Relaxed surfaces of Ru4ZnSi3 (P4/mmm)

Miller indices refer to the conventional cell with roughly a = 4.2 Å, c = 5.9 Å. A slab's termination, or an adsorbate's site, needn't be the most stable one. Unless it was free, the lattice is the bulk crystal's, which may come from another functional.

A (112) slab (20 Ru, 15 Si and 5 Zn atoms), relaxed in r2SCAN:
40
Lattice="5.8378 0 0 0 8.2782 0 0 0 22.7685" pbc="T T F"
Zn 0 4.206 6.969
Si 2.919 0.083 7.334
Ru 1.421 2.044 7.284
Ru 4.417 2.044 7.284
Si 2.919 4.099 7.308
Ru 1.499 6.293 7.323
Ru 4.339 6.293 7.323
Si 0 8.269 7.288
Ru 1.467 0.002 9.346
Ru 4.37 0.002 9.346
Si 0 2.088 9.28
Zn 2.919 2.114 9.318
Si 2.919 6.23 9.3
Si 0 6.258 9.285
Ru 1.435 4.205 9.351
Ru 4.403 4.205 9.351
Ru 1.459 6.194 11.345
Ru 4.378 6.194 11.345
Zn 0 0.045 11.384
Si 2.919 0.045 11.384
Ru 1.459 2.174 11.424
Ru 4.378 2.174 11.424
Si 0 4.184 11.384
Si 2.919 4.184 11.384
Ru 1.467 0.088 13.422
Ru 4.37 0.088 13.422
Ru 1.435 4.162 13.418
Ru 4.403 4.162 13.418
Si 0 2.11 13.484
Si 2.919 2.137 13.469
Si 0 6.28 13.489
Zn 2.919 6.253 13.45
Si 2.919 0.007 15.435
Ru 1.499 2.075 15.446
Ru 4.339 2.075 15.446
Si 0 0.098 15.48
Si 2.919 4.269 15.461
Ru 1.421 6.324 15.484
Ru 4.417 6.324 15.484
Zn 0 4.162 15.8

A (112) slab with CO added as an adsorbate (1 C, 1 O, 40 Ru, 30 Si and 10 Zn atoms), relaxed in r2SCAN with the first 48 atoms held:
82
Lattice="5.8378 8.2782 0 -5.8378 8.2782 0 0 0 22.7685" pbc="T T F"
Zn 0 4.206 5.719
Zn 0 12.484 5.719
Ru -1.421 2.044 6.034
Ru 1.421 2.044 6.034
Si 0 8.269 6.038
Ru -1.421 10.322 6.034
Ru 1.421 10.322 6.034
Si 0 16.547 6.038
Ru -4.339 6.293 6.073
Ru -1.499 6.293 6.073
Ru 1.499 6.293 6.073
Ru 4.339 6.293 6.073
Si -2.919 8.361 6.084
Si 2.919 8.361 6.084
Si -2.919 12.377 6.058
Si 2.919 12.377 6.058
Si 0 2.088 8.03
Si -2.919 6.23 8.05
Si 2.919 6.23 8.05
Si 0 6.258 8.035
Si 0 10.366 8.03
Si 0 14.536 8.035
Ru -1.435 4.205 8.101
Ru 1.435 4.205 8.101
Ru -4.37 8.28 8.096
Ru -1.467 8.28 8.096
Ru 1.467 8.28 8.096
Ru 4.37 8.28 8.096
Zn -2.919 10.393 8.068
Zn 2.919 10.393 8.068
Ru -1.435 12.484 8.101
Ru 1.435 12.484 8.101
Zn 0 0.045 10.134
Si -2.919 4.184 10.134
Si 0 4.184 10.134
Si 2.919 4.184 10.134
Ru -1.459 6.194 10.095
Ru 1.459 6.194 10.095
Si -2.919 8.323 10.134
Zn 0 8.323 10.134
Si 2.919 8.323 10.134
Si 0 12.462 10.134
Ru -1.459 14.472 10.095
Ru 1.459 14.472 10.095
Ru -1.459 2.174 10.174
Ru 1.459 2.174 10.174
Ru -1.459 10.452 10.174
Ru 1.459 10.452 10.174
Si 0.001 2.102 12.229
Ru -1.42 4.171 12.192
Ru 1.44 4.165 12.161
Zn -2.897 6.25 12.226
Zn 2.922 6.249 12.2
Si 0.026 6.282 12.223
Ru -1.456 8.34 12.195
Ru -4.36 8.363 12.171
Ru 1.472 8.364 12.17
Ru 4.373 8.355 12.163
Si -2.927 10.419 12.215
Si 0.007 10.388 12.231
Si 2.913 10.413 12.213
Ru -1.429 12.442 12.16
Ru 1.445 12.447 12.166
Si -0.011 14.557 12.244
Si -0.001 0.098 14.228
Ru 1.473 2.104 14.195
Si -2.936 4.251 14.206
Si 2.916 4.259 14.208
Ru -4.427 6.324 14.223
Ru 1.403 6.297 14.216
Ru 4.41 6.316 14.237
Si -2.96 8.331 14.19
Si 2.903 8.262 14.179
Si 0.008 8.389 14.221
Ru 1.498 10.345 14.195
Ru 4.325 10.325 14.184
Ru -1.508 10.374 14.18
Ru -1.467 6.388 14.45
Zn -0.067 4.171 14.557
Zn 0.009 12.436 14.564
C -1.397 6.212 16.309
O -1.362 6.145 17.457

A (112) slab with CO added as an adsorbate (1 C, 1 O, 40 Ru, 30 Si and 10 Zn atoms), relaxed in r2SCAN with the first 48 atoms held:
82
Lattice="5.8378 8.2782 0 -5.8378 8.2782 0 0 0 22.7685" pbc="T T F"
Zn 0 4.206 5.719
Zn 0 12.484 5.719
Ru -1.421 2.044 6.034
Ru 1.421 2.044 6.034
Si 0 8.269 6.038
Ru -1.421 10.322 6.034
Ru 1.421 10.322 6.034
Si 0 16.547 6.038
Ru -4.339 6.293 6.073
Ru -1.499 6.293 6.073
Ru 1.499 6.293 6.073
Ru 4.339 6.293 6.073
Si -2.919 8.361 6.084
Si 2.919 8.361 6.084
Si -2.919 12.377 6.058
Si 2.919 12.377 6.058
Si 0 2.088 8.03
Si -2.919 6.23 8.05
Si 2.919 6.23 8.05
Si 0 6.258 8.035
Si 0 10.366 8.03
Si 0 14.536 8.035
Ru -1.435 4.205 8.101
Ru 1.435 4.205 8.101
Ru -4.37 8.28 8.096
Ru -1.467 8.28 8.096
Ru 1.467 8.28 8.096
Ru 4.37 8.28 8.096
Zn -2.919 10.393 8.068
Zn 2.919 10.393 8.068
Ru -1.435 12.484 8.101
Ru 1.435 12.484 8.101
Zn 0 0.045 10.134
Si -2.919 4.184 10.134
Si 0 4.184 10.134
Si 2.919 4.184 10.134
Ru -1.459 6.194 10.095
Ru 1.459 6.194 10.095
Si -2.919 8.323 10.134
Zn 0 8.323 10.134
Si 2.919 8.323 10.134
Si 0 12.462 10.134
Ru -1.459 14.472 10.095
Ru 1.459 14.472 10.095
Ru -1.459 2.174 10.174
Ru 1.459 2.174 10.174
Ru -1.459 10.452 10.174
Ru 1.459 10.452 10.174
Si 0 2.092 12.225
Ru -1.427 4.16 12.184
Ru 1.428 4.16 12.184
Zn -2.908 6.247 12.196
Zn 2.908 6.248 12.196
Ru -4.37 8.354 12.166
Ru -1.467 8.367 12.177
Ru 1.467 8.367 12.177
Ru 4.37 8.354 12.166
Si -2.924 10.416 12.212
Si 0 10.407 12.23
Si 2.924 10.416 12.212
Ru -1.44 12.442 12.168
Ru 1.441 12.441 12.168
Si 0 14.551 12.241
Si 0 6.285 12.267
Si 0 0.074 14.221
Si -2.91 4.257 14.229
Si 2.91 4.257 14.23
Ru -4.392 6.309 14.23
Ru 4.391 6.31 14.23
Si -2.939 8.287 14.19
Si 2.938 8.289 14.19
Si 0 8.454 14.169
Ru -4.343 10.341 14.188
Ru 4.342 10.342 14.188
Ru -1.514 10.361 14.194
Ru 1.513 10.361 14.194
Ru -1.393 6.352 14.311
Ru 1.393 6.353 14.312
Zn 0.001 4.105 14.533
Zn -0.001 12.441 14.576
C 0.003 6.113 15.789
O -0.005 6.103 16.968

A (112) slab (40 Ru, 30 Si and 10 Zn atoms), relaxed in r2SCAN with the first 48 atoms held:
80
Lattice="5.8378 8.2782 0 -5.8378 8.2782 0 0 0 22.7685" pbc="T T F"
Zn 0 4.206 5.719
Zn 0 12.484 5.719
Ru -1.421 2.044 6.034
Ru 1.421 2.044 6.034
Si 0 8.269 6.038
Ru -1.421 10.322 6.034
Ru 1.421 10.322 6.034
Si 0 16.547 6.038
Ru -4.339 6.293 6.073
Ru -1.499 6.293 6.073
Ru 1.499 6.293 6.073
Ru 4.339 6.293 6.073
Si -2.919 8.361 6.084
Si 2.919 8.361 6.084
Si -2.919 12.377 6.058
Si 2.919 12.377 6.058
Si 0 2.088 8.03
Si -2.919 6.23 8.05
Si 2.919 6.23 8.05
Si 0 6.258 8.035
Si 0 10.366 8.03
Si 0 14.536 8.035
Ru -1.435 4.205 8.101
Ru 1.435 4.205 8.101
Ru -4.37 8.28 8.096
Ru -1.467 8.28 8.096
Ru 1.467 8.28 8.096
Ru 4.37 8.28 8.096
Zn -2.919 10.393 8.068
Zn 2.919 10.393 8.068
Ru -1.435 12.484 8.101
Ru 1.435 12.484 8.101
Zn 0 0.045 10.134
Si -2.919 4.184 10.134
Si 0 4.184 10.134
Si 2.919 4.184 10.134
Ru -1.459 6.194 10.095
Ru 1.459 6.194 10.095
Si -2.919 8.323 10.134
Zn 0 8.323 10.134
Si 2.919 8.323 10.134
Si 0 12.462 10.134
Ru -1.459 14.472 10.095
Ru 1.459 14.472 10.095
Ru -1.459 2.174 10.174
Ru 1.459 2.174 10.174
Ru -1.459 10.452 10.174
Ru 1.459 10.452 10.174
Si 0 2.109 12.235
Ru -1.433 4.162 12.169
Ru 1.437 4.164 12.168
Zn -2.917 6.252 12.201
Si -0.001 6.281 12.239
Zn 2.921 6.253 12.199
Ru -4.368 8.366 12.173
Ru -1.466 8.365 12.173
Ru 1.469 8.365 12.172
Ru 4.372 8.364 12.172
Si -2.919 10.418 12.218
Si 0 10.387 12.235
Si 2.919 10.416 12.218
Ru -1.433 12.442 12.169
Ru 1.438 12.44 12.168
Si 0 14.559 12.238
Si 0.001 0.1 14.226
Si -2.917 4.27 14.209
Si 2.92 4.267 14.21
Ru -4.419 6.321 14.233
Ru -1.419 6.328 14.236
Ru 1.421 6.318 14.233
Ru 4.418 6.322 14.235
Si -2.922 8.284 14.181
Si 2.916 8.279 14.181
Si 0.003 8.38 14.225
Ru -4.34 10.354 14.198
Ru -1.502 10.353 14.197
Ru 1.499 10.351 14.198
Ru 4.334 10.351 14.197
Zn -0.006 4.16 14.55
Zn 0 12.437 14.549

A (100) slab (12 Ru, 9 Si and 3 Zn atoms), relaxed in r2SCAN with the first 12 atoms held:
24
Lattice="4.1279 0 0 0 5.8694 0 0 0 24.7398" pbc="T T F"
Zn 0 0 5.728
Si 0 2.935 6.021
Ru 2.064 1.512 6.058
Ru 2.064 4.357 6.058
Si 2.064 0 7.969
Si 2.064 2.935 8.015
Ru 0 1.51 8.066
Ru 0 4.359 8.066
Zn 0 0 10.088
Ru 2.064 1.517 10.088
Si 0 2.935 10.088
Ru 2.064 4.352 10.088
Si 2.064 0 12.135
Si 2.064 2.935 12.111
Ru 0 1.518 12.155
Ru 0 4.351 12.155
Zn 0 0 14.231
Ru 2.064 1.524 14.17
Ru 2.064 4.346 14.17
Si 0 2.935 14.253
Si 2.064 0 16.173
Ru 0 1.504 16.264
Si 2.064 2.935 16.278
Ru 0 4.365 16.264

A (100) slab (12 Ru, 9 Si and 3 Zn atoms), relaxed in r2SCAN with the first 12 atoms held:
24
Lattice="4.1279 0 0 0 5.8694 0 0 0 24.7398" pbc="T T F"
Si 2.064 2.935 5.946
Si 2.064 0 6.047
Ru 0 1.503 5.966
Ru 0 4.366 5.966
Zn 0 0 8.005
Si 0 2.935 7.98
Ru 2.064 1.522 8.058
Ru 2.064 4.347 8.058
Si 2.064 0 10.088
Ru 0 1.517 10.088
Si 2.064 2.935 10.088
Ru 0 4.352 10.088
Zn 0 0 12.13
Ru 2.064 1.515 12.142
Ru 2.064 4.354 12.142
Si 0 2.935 12.152
Ru 0 1.508 14.163
Si 2.064 2.935 14.216
Ru 0 4.361 14.163
Si 2.064 0 14.263
Ru 2.064 1.512 16.173
Si 0 2.935 16.207
Ru 2.064 4.358 16.173
Zn 0 0 16.504

A (100) slab with CO added as an adsorbate (1 C, 1 O, 24 Ru, 18 Si and 6 Zn atoms), relaxed in r2SCAN with the first 24 atoms held:
50
Lattice="4.1279 5.8694 0 -4.1279 5.8694 0 0 0 24.7398" pbc="T T F"
Zn 0 0 5.728
Zn 0 5.869 5.728
Si 0 2.935 6.021
Si 0 8.804 6.021
Ru -2.064 4.357 6.058
Ru 2.064 4.357 6.058
Ru -2.064 7.382 6.058
Ru 2.064 7.382 6.058
Si -2.064 2.935 8.015
Si 2.064 2.935 8.015
Si -2.064 5.869 7.969
Si 2.064 5.869 7.969
Ru 0 1.51 8.066
Ru 0 4.359 8.066
Ru 0 7.38 8.066
Ru 0 10.228 8.066
Zn 0 0 10.088
Si 0 2.935 10.088
Ru -2.064 4.352 10.088
Ru 2.064 4.352 10.088
Zn 0 5.869 10.088
Ru -2.064 7.387 10.088
Ru 2.064 7.387 10.088
Si 0 8.804 10.088
Si -2.062 2.938 12.115
Si 2.062 2.938 12.115
Ru 0 4.367 12.145
Si -2.056 5.867 12.137
Si 2.056 5.867 12.136
Ru 0 7.404 12.147
Ru 0 1.525 12.156
Ru 0 10.232 12.175
Si 0 2.887 14.225
Ru -2.025 4.318 14.196
Ru 2.025 4.318 14.196
Ru -2.05 7.365 14.165
Ru 2.05 7.365 14.166
Zn 0 11.732 14.229
Zn 0 5.861 14.254
Si 0 8.8 14.263
Si -2.073 5.879 16.173
Si 2.073 5.878 16.174
Ru 0.001 1.529 16.252
Si -2.062 2.943 16.275
Si 2.062 2.944 16.276
Ru 0.001 7.4 16.277
Ru -0.001 10.249 16.251
Ru -0.001 4.429 16.476
C 0.001 4.476 18.346
O 0.002 4.496 19.494

A (100) slab with CO added as an adsorbate (1 C, 1 O, 24 Ru, 18 Si and 6 Zn atoms), relaxed in r2SCAN with the first 24 atoms held:
50
Lattice="4.1279 5.8694 0 -4.1279 5.8694 0 0 0 24.7398" pbc="T T F"
Si -2.064 2.935 5.946
Si 2.064 2.935 5.946
Ru 0 1.503 5.966
Ru 0 4.366 5.966
Si -2.064 5.869 6.047
Si 2.064 5.869 6.047
Ru 0 7.372 5.966
Ru 0 10.236 5.966
Zn 0 0 8.005
Si 0 2.935 7.98
Zn 0 5.869 8.005
Si 0 8.804 7.98
Ru -2.064 4.347 8.058
Ru 2.064 4.347 8.058
Ru -2.064 7.392 8.058
Ru 2.064 7.392 8.058
Ru 0 1.517 10.088
Si -2.064 2.935 10.088
Si 2.064 2.935 10.088
Ru 0 4.352 10.088
Si -2.064 5.869 10.088
Si 2.064 5.869 10.088
Ru 0 7.387 10.088
Ru 0 10.222 10.088
Ru -2.064 4.337 12.129
Ru 2.064 4.365 12.142
Zn -4.12 5.872 12.136
Zn -0.008 5.872 12.136
Ru -2.064 7.393 12.1
Si 0.006 2.93 12.159
Ru 2.064 7.377 12.192
Si -0.006 8.8 12.159
Ru 0.085 1.503 14.19
Si 2.064 2.956 14.197
Ru -0.013 4.36 14.167
Ru -0.085 7.372 14.189
Si 2.064 8.799 14.225
Ru 0.013 10.229 14.167
Si -2.064 5.83 14.273
Si 2.064 5.849 14.251
Ru 2.064 7.351 16.127
Si 0.001 2.926 16.21
Ru -2.064 4.33 16.188
Ru 2.064 4.346 16.152
Si -0.001 8.795 16.211
Ru -2.064 7.362 16.39
Zn -0.003 5.853 16.519
Zn 0.002 11.722 16.518
C -2.071 7.228 18.267
O -2.076 7.173 19.416

A (113) slab (56 Ru, 42 Si and 14 Zn atoms), relaxed in r2SCAN:
112
Lattice="5.8378 0 0 0 21.0835 0 0 0 25.7961" pbc="T T F"
Zn 0 0.166 7.224
Si 0 10.848 7.475
Ru 1.494 2.206 7.757
Ru 4.344 2.206 7.757
Ru 1.476 12.735 7.754
Ru 4.361 12.735 7.754
Si 0 4.039 8.12
Si 2.919 4.151 8.212
Si 0 14.64 8.165
Si 2.919 14.68 8.151
Zn 0 8.182 8.427
Ru 1.417 6.032 8.484
Ru 4.421 6.032 8.484
Ru 1.475 16.598 8.48
Ru 4.363 16.598 8.48
Zn 2.919 18.745 8.461
Si 2.919 8.031 8.868
Si 0 18.619 8.884
Ru 1.508 10.138 9.2
Ru 4.33 10.138 9.2
Ru 1.434 20.69 9.286
Ru 4.404 20.69 9.286
Si 2.919 1.58 9.577
Si 0 12.227 9.637
Si 2.919 12.189 9.617
Si 0 1.693 9.651
Ru 1.45 14.192 10.141
Ru 4.388 14.192 10.141
Ru 1.469 3.641 10.152
Ru 4.369 3.641 10.152
Si 0 5.664 10.447
Si 2.919 16.234 10.449
Zn 2.919 5.712 10.5
Zn 0 16.247 10.497
Ru 1.437 7.754 10.875
Ru 4.401 7.754 10.875
Ru 1.484 18.276 10.893
Ru 4.354 18.276 10.893
Si 0 9.73 11.154
Si 0 20.262 11.216
Si 2.919 20.275 11.234
Si 2.919 9.697 11.277
Ru 1.458 1.193 11.627
Ru 4.38 1.193 11.627
Ru 1.464 11.7 11.582
Ru 4.374 11.7 11.582
Si 2.919 3.264 12.136
Si 0 13.817 12.14
Zn 2.919 13.781 12.139
Zn 0 3.257 12.168
Ru 1.452 5.357 12.56
Ru 4.386 5.357 12.56
Ru 1.458 15.886 12.567
Ru 4.379 15.886 12.567
Si 0 7.326 12.898
Si 2.919 7.326 12.898
Si 0 17.868 12.898
Si 2.919 17.868 12.898
Ru 1.452 9.296 13.236
Ru 4.386 9.296 13.236
Ru 1.458 19.851 13.229
Ru 4.379 19.851 13.229
Zn 0 11.396 13.628
Si 0 0.836 13.656
Zn 2.919 0.872 13.658
Si 2.919 11.389 13.66
Ru 1.464 2.953 14.214
Ru 4.374 2.953 14.214
Ru 1.458 13.46 14.169
Ru 4.38 13.46 14.169
Si 2.919 4.956 14.519
Si 0 4.923 14.642
Si 0 15.474 14.58
Si 2.919 15.461 14.562
Ru 1.437 6.899 14.921
Ru 4.401 6.899 14.921
Ru 1.484 17.461 14.903
Ru 4.354 17.461 14.903
Zn 2.919 8.941 15.296
Si 0 8.989 15.35
Zn 0 19.49 15.299
Si 2.919 19.502 15.347
Ru 1.469 11.012 15.644
Ru 4.369 11.012 15.644
Ru 1.45 0.461 15.656
Ru 4.388 0.461 15.656
Si 0 12.96 16.145
Si 0 2.426 16.159
Si 2.919 2.464 16.179
Si 2.919 13.073 16.219
Ru 1.434 15.046 16.51
Ru 4.404 15.046 16.51
Ru 1.508 4.515 16.596
Ru 4.33 4.515 16.596
Si 2.919 6.622 16.928
Si 0 17.118 16.912
Ru 1.417 8.621 17.312
Ru 4.421 8.621 17.312
Zn 2.919 16.992 17.336
Ru 1.475 19.138 17.316
Ru 4.363 19.138 17.316
Zn 0 6.471 17.369
Si 0 0.013 17.631
Si 2.919 10.502 17.584
Si 2.919 21.057 17.645
Si 0 10.614 17.676
Ru 1.476 1.918 18.042
Ru 4.361 1.918 18.042
Ru 1.494 12.447 18.039
Ru 4.344 12.447 18.039
Si 0 3.805 18.321
Zn 0 14.487 18.572

A (001) slab (24 Ru, 18 Si and 6 Zn atoms), relaxed in r2SCAN:
48
Lattice="5.8378 0 0 0 5.8378 0 0 0 32.0281" pbc="T T F"
Zn 0 0 7.25
Si 2.919 0 7.556
Ru 1.464 1.476 8.775
Ru 4.373 1.476 8.775
Ru 1.464 4.362 8.775
Ru 4.373 4.362 8.775
Si 0 0 10.136
Si 2.919 0 10.127
Si 0 2.919 10.141
Si 2.919 2.919 10.154
Ru 1.462 1.452 11.574
Ru 4.376 1.452 11.574
Ru 1.462 4.386 11.574
Ru 4.376 4.386 11.574
Zn 0 0 13.086
Si 2.919 0 13.085
Si 0 2.919 13.075
Zn 2.919 2.919 13.08
Ru 1.459 1.462 14.596
Ru 4.379 1.462 14.596
Ru 1.459 4.376 14.596
Ru 4.379 4.376 14.596
Si 0 0 16.014
Si 2.919 0 16.01
Si 0 2.919 16.019
Si 2.919 2.919 16.015
Ru 1.46 1.457 17.432
Ru 4.378 1.457 17.432
Ru 1.46 4.381 17.432
Ru 4.378 4.381 17.432
Zn 0 0 18.949
Si 0 2.919 18.943
Zn 2.919 2.919 18.942
Si 2.919 0 18.953
Ru 1.457 1.467 20.454
Ru 4.381 1.467 20.454
Ru 1.457 4.371 20.454
Ru 4.381 4.371 20.454
Si 0 0 21.874
Si 2.919 0 21.887
Si 0 2.919 21.902
Si 2.919 2.919 21.892
Ru 1.454 1.443 23.253
Ru 4.383 1.443 23.253
Ru 1.454 4.395 23.253
Ru 4.383 4.395 23.253
Si 0 2.919 24.472
Zn 2.919 2.919 24.778
